Relaxed structures: R-3m YOF(0001) on I-42d CdSiAs2(110)

7 cells of YOF(0001) on 2 of CdSiAs2(110), with [10-10] along [1-11]; the film is strained by +4.9% and +0.0% in the plane and −2.0% along its normal. The learned potential PET-MAD placed the film on the substrate, for up to three pairs of terminations. DFT then relaxed up to 6 Å on each side of the interface, with the rest of the substrate held and the rest of the film rigid, and the same atoms of each slab alone.

The interface (44 As, 22 Cd, 42 F, 42 O, 22 Si and 42 Y atoms), relaxed in r2SCAN+rVV10:
214
Lattice="6.8707 0 0 3.262 13.259 0 0 0 56" pbc="T T F"
As 2.677 6.015 7.587
As 7.743 12.645 7.587
As 6.681 2.437 8.082
As 4.877 9.067 8.082
Si 6.366 0.138 8.538
Cd 2.218 3.59 8.482
Si 4.561 6.768 8.538
Cd 7.284 10.22 8.482
As 6.077 5.722 9.968
As 4.272 12.351 9.968
Si 5.933 3.349 10.126
Cd 1.731 6.607 10.056
Si 4.129 9.979 10.126
Cd 6.798 13.237 10.056
As 3.702 2.596 10.386
As 8.768 9.225 10.386
As 7.119 2.643 12.075
As 5.315 9.272 12.075
Cd 0.019 0.017 12.262
Si 2.505 3.314 12.272
Cd 5.085 6.646 12.262
Si 7.571 9.943 12.272
As 2.62 5.673 12.403
As 7.686 12.302 12.403
As 3.515 2.352 14.167
As 8.581 8.982 14.167
Si 3.435 0 14.336
Cd 5.968 3.315 14.336
Si 1.631 6.63 14.336
Cd 4.164 9.944 14.336
As 6.253 5.935 14.505
As 4.449 12.564 14.505
As 2.818 5.935 16.253
As 7.884 12.564 16.253
Si 0 0 16.422
Cd 2.533 3.315 16.422
Si 5.066 6.63 16.422
Cd 7.599 9.944 16.422
As 6.95 2.352 16.59
As 5.146 8.982 16.59
As 6.048 5.667 18.339
As 4.244 12.296 18.339
Cd 3.435 0 18.508
Si 5.968 3.315 18.508
Cd 1.631 6.63 18.508
Si 4.164 9.944 18.508
As 3.72 2.62 18.676
As 8.786 9.25 18.676
As 7.155 2.62 20.425
As 5.351 9.25 20.425
Cd 0 0 20.594
Si 2.533 3.315 20.594
Cd 5.066 6.63 20.594
Si 7.599 9.944 20.594
As 2.613 5.667 20.762
As 7.679 12.296 20.762
As 3.515 2.352 22.511
As 8.581 8.982 22.511
Si 3.435 0 22.68
Cd 5.968 3.315 22.68
Si 1.631 6.63 22.68
Cd 4.164 9.944 22.68
As 6.253 5.935 22.848
As 4.449 12.564 22.848
As 2.814 5.939 24.602
Cd 2.469 3.313 24.718
Si 5.062 6.659 24.743
Cd 7.621 9.982 24.738
As 7.863 12.604 24.657
Si 3.269 13.252 24.772
As 6.901 2.352 24.928
As 5.178 9.007 24.926
As 6.014 5.689 26.655
As 4.277 12.299 26.697
Si 5.879 3.336 26.818
Cd 8.468 6.65 26.849
As 8.853 9.259 26.948
Si 4.247 9.931 26.896
As 3.625 2.591 27.009
Cd 6.738 13.189 27.047
Si 2.187 3.739 28.414
Cd 6.575 0.157 28.682
Cd 4.709 6.763 28.67
Si 7.632 10.143 28.735
As 6.921 2.819 28.859
As 5.369 9.402 28.908
As 2.349 5.793 29.275
As 7.545 12.347 29.437
F 8.407 9.4 30.017
F 4.849 5.768 31.015
F 0.838 0.031 31.227
F 4.192 1.938 31.357
F 7.659 3.754 31.535
F 7.509 7.522 31.545
F 4.069 9.419 31.615
Y 5.34 0.087 32.302
Y 1.949 1.9 32.292
Y 5.359 3.802 32.302
Y 5.327 7.573 32.332
Y 8.741 9.312 32.341
Y 5.062 11.38 32.285
Y 1.746 5.641 32.377
O 3.12 3.874 32.829
O 6.489 9.653 32.784
O 9.644 11.398 32.775
O 6.365 13.179 32.807
O 6.516 1.861 32.855
O 3.043 7.417 32.859
O 6.455 5.653 32.989
O 1.924 1.882 34.48
O 5.281 7.628 34.533
O 5.082 11.361 34.496
O 5.31 0.007 34.552
O 5.303 3.737 34.561
O 1.831 5.644 34.63
O 8.688 9.4 34.552
Y 6.381 9.499 35.036
Y 6.315 13.243 35.046
Y 6.485 1.884 35.071
Y 3.063 3.779 35.061
Y 6.447 5.664 35.133
Y 3.004 7.534 35.09
Y 2.865 11.359 35.051
F 7.443 11.349 36.049
F 0.752 0 36.074
F 4.137 1.868 36.098
F 7.576 3.734 36.1
F 4.156 5.679 36.082
F 7.511 7.579 36.103
F 4.066 9.467 36.097
F 6.404 1.864 37.448
F 2.944 3.758 37.448
F 6.355 5.652 37.448
F 2.895 7.546 37.448
F 6.305 9.441 37.448
F 2.845 11.335 37.448
F 6.256 13.229 37.448
Y 4.11 1.864 38.461
Y 7.521 3.758 38.461
Y 4.061 5.652 38.461
Y 7.471 7.546 38.461
Y 4.011 9.44 38.461
Y 7.422 11.335 38.461
Y 3.962 13.229 38.461
O 1.839 1.871 38.987
O 5.249 3.765 38.987
O 1.789 5.659 38.987
O 5.2 7.553 38.987
O 8.61 9.447 38.987
O 5.15 11.342 38.987
O 8.561 13.236 38.987
O 4.106 1.863 40.704
O 7.517 3.757 40.704
O 4.056 5.651 40.704
O 7.467 7.545 40.704
O 4.007 9.44 40.704
O 7.417 11.334 40.704
O 3.957 13.228 40.704
Y 1.832 1.868 41.23
Y 5.242 3.762 41.23
Y 1.782 5.657 41.23
Y 5.193 7.551 41.23
Y 8.604 9.445 41.23
Y 5.144 11.339 41.23
Y 8.554 13.233 41.23
F 6.411 1.87 42.243
F 2.951 3.764 42.243
F 6.361 5.658 42.243
F 2.901 7.552 42.243
F 6.312 9.447 42.243
F 2.852 11.341 42.243
F 6.262 13.235 42.243
F 1.824 1.864 43.601
F 5.234 3.758 43.601
F 1.774 5.652 43.601
F 5.185 7.546 43.601
F 8.595 9.441 43.601
F 5.135 11.335 43.601
F 8.546 13.229 43.601
Y 6.369 1.859 44.625
Y 2.909 3.753 44.625
Y 6.32 5.647 44.625
Y 2.86 7.542 44.625
Y 6.27 9.436 44.625
Y 2.81 11.33 44.625
Y 6.221 13.224 44.625
O 4.102 1.869 45.158
O 7.513 3.763 45.158
O 4.053 5.657 45.158
O 7.463 7.551 45.158
O 4.003 9.445 45.158
O 7.414 11.339 45.158
O 3.954 13.233 45.158
O 6.34 1.854 46.839
O 2.88 3.748 46.839
O 6.29 5.643 46.839
O 2.83 7.537 46.839
O 6.241 9.431 46.839
O 9.651 11.325 46.839
O 6.191 13.219 46.839
Y 4.087 1.862 47.378
Y 7.497 3.757 47.378
Y 4.037 5.651 47.378
Y 7.448 7.545 47.378
Y 3.988 9.439 47.378
Y 7.398 11.333 47.378
Y 3.938 13.227 47.378
F 1.722 1.854 48.395
F 5.132 3.748 48.395
F 1.672 5.642 48.395
F 5.083 7.536 48.395
F 8.493 9.43 48.395
F 5.033 11.324 48.395
F 8.444 13.218 48.395

The strained slab of R-3m YOF(0001) alone (42 F, 42 O and 42 Y atoms), relaxed in r2SCAN+rVV10:
126
Lattice="6.8707 0 0 3.262 13.259 0 0 0 30.24" pbc="T T F"
F 4.256 1.893 6.584
F 7.663 3.787 6.586
F 4.203 5.681 6.585
F 7.62 7.575 6.584
F 4.154 9.469 6.585
F 7.566 11.363 6.586
F 4.104 13.257 6.585
Y 1.883 1.884 7.607
Y 5.295 3.778 7.606
Y 1.835 5.673 7.606
Y 5.243 7.566 7.607
Y 8.655 9.46 7.606
Y 5.194 11.354 7.606
Y 8.606 13.249 7.606
O 6.503 1.891 8.14
O 3.042 3.785 8.139
O 6.453 5.68 8.139
O 2.994 7.573 8.141
O 6.403 9.467 8.139
O 2.943 11.362 8.14
O 6.354 13.256 8.139
O 1.87 1.876 9.823
O 5.281 3.771 9.822
O 1.82 5.664 9.822
O 5.231 7.559 9.824
O 8.641 9.453 9.822
O 5.182 11.347 9.822
O 8.592 13.241 9.822
Y 6.474 1.883 10.355
Y 3.014 3.777 10.354
Y 6.425 5.671 10.355
Y 2.964 7.565 10.356
Y 6.375 9.459 10.355
Y 2.915 11.354 10.355
Y 6.326 13.248 10.355
F 4.152 1.879 11.369
F 7.562 3.774 11.369
F 4.101 5.667 11.369
F 7.513 7.562 11.369
F 4.052 9.456 11.369
F 7.463 11.35 11.369
F 4.003 13.244 11.369
F 6.397 1.865 12.737
F 2.937 3.76 12.737
F 6.348 5.654 12.737
F 2.888 7.548 12.737
F 6.298 9.442 12.737
F 2.838 11.336 12.737
F 6.249 13.23 12.737
Y 4.103 1.865 13.749
Y 7.514 3.759 13.749
Y 4.054 5.654 13.749
Y 7.464 7.548 13.749
Y 4.004 9.442 13.749
Y 7.415 11.336 13.749
Y 3.955 13.23 13.749
O 1.832 1.872 14.276
O 5.242 3.766 14.276
O 1.782 5.661 14.276
O 5.193 7.555 14.276
O 8.603 9.449 14.276
O 5.143 11.343 14.276
O 8.554 13.237 14.276
O 4.099 1.864 15.993
O 7.509 3.759 15.993
O 4.049 5.653 15.993
O 7.46 7.547 15.993
O 4 9.441 15.993
O 7.41 11.335 15.993
O 3.95 13.229 15.993
Y 1.825 1.87 16.519
Y 5.235 3.764 16.519
Y 1.775 5.658 16.519
Y 5.186 7.552 16.519
Y 8.597 9.446 16.519
Y 5.136 11.34 16.519
Y 8.547 13.234 16.519
F 6.404 1.871 17.532
F 2.944 3.765 17.532
F 6.354 5.66 17.532
F 2.894 7.554 17.532
F 6.305 9.448 17.532
F 2.845 11.342 17.532
F 6.255 13.236 17.532
F 1.817 1.865 18.89
F 5.227 3.76 18.89
F 1.767 5.654 18.89
F 5.178 7.548 18.89
F 8.588 9.442 18.89
F 5.128 11.336 18.89
F 8.539 13.23 18.89
Y 6.362 1.861 19.914
Y 2.902 3.755 19.914
Y 6.313 5.649 19.914
Y 2.853 7.543 19.914
Y 6.263 9.437 19.914
Y 2.803 11.331 19.914
Y 6.214 13.225 19.914
O 4.095 1.87 20.447
O 7.506 3.764 20.447
O 4.046 5.658 20.447
O 7.456 7.552 20.447
O 3.996 9.446 20.447
O 7.407 11.341 20.447
O 3.947 13.235 20.447
O 6.333 1.856 22.128
O 2.873 3.75 22.128
O 6.283 5.644 22.128
O 2.823 7.538 22.128
O 6.234 9.432 22.128
O 9.644 11.327 22.128
O 6.184 13.221 22.128
Y 4.08 1.864 22.667
Y 7.49 3.758 22.667
Y 4.03 5.652 22.667
Y 7.441 7.546 22.667
Y 3.981 9.44 22.667
Y 7.391 11.335 22.667
Y 3.931 13.229 22.667
F 1.715 1.855 23.684
F 5.125 3.749 23.684
F 1.665 5.643 23.684
F 5.076 7.537 23.684
F 8.486 9.431 23.684
F 5.026 11.326 23.684
F 8.437 13.22 23.684
